Relaxed structures: Fm-3m PbS(100) on F-43m CdSe(110)

3 cells of PbS(100) on 2 of CdSe(110), with [011] along [1-10]; the film is strained by +2.8% and −3.1% in the plane and +0.2% along its normal. The learned potential PET-MAD placed the film on the substrate, for up to three pairs of terminations. DFT then relaxed up to 6 Å on each side of the interface, with the rest of the substrate held and the rest of the film rigid, and the same atoms of each slab alone.

The strained slab of Fm-3m PbS(100) alone (24 Pb and 24 S atoms), relaxed in r2SCAN+rVV10:
48
Lattice="4.3211 0 0 0 12.2218 0 0 0 34.56" pbc="T T F"
S 0.033 0.644 6.933
Pb 2.071 2.677 6.882
S 0.033 4.721 6.935
Pb 2.076 6.75 6.885
S 0.03 8.796 6.934
Pb 2.077 10.822 6.882
Pb 4.292 0.647 9.709
S 2.146 2.678 9.661
Pb 4.295 4.714 9.707
S 2.153 6.754 9.662
Pb 4.301 8.794 9.707
S 2.156 10.83 9.659
S 4.291 0.642 12.812
Pb 2.131 2.679 12.812
S 4.291 4.716 12.812
Pb 2.131 6.753 12.812
S 4.291 8.79 12.812
Pb 2.131 10.827 12.812
Pb 4.291 0.642 15.792
S 2.131 2.679 15.792
Pb 4.291 4.716 15.792
S 2.131 6.753 15.792
Pb 4.291 8.79 15.792
S 2.131 10.827 15.792
S 4.291 0.642 18.771
Pb 2.131 2.679 18.771
S 4.291 4.716 18.771
Pb 2.131 6.753 18.771
S 4.291 8.79 18.771
Pb 2.131 10.827 18.771
Pb 4.291 0.642 21.751
S 2.131 2.679 21.751
Pb 4.291 4.716 21.751
S 2.131 6.753 21.751
Pb 4.291 8.79 21.751
S 2.131 10.827 21.751
S 4.298 0.642 24.902
Pb 2.133 2.68 24.858
S 4.298 4.716 24.902
Pb 2.133 6.754 24.858
S 4.298 8.79 24.902
Pb 2.133 10.828 24.858
S 2.137 2.681 27.633
S 2.137 6.754 27.633
S 2.137 10.828 27.633
Pb 4.292 0.638 27.678
Pb 4.292 4.712 27.678
Pb 4.292 8.786 27.678
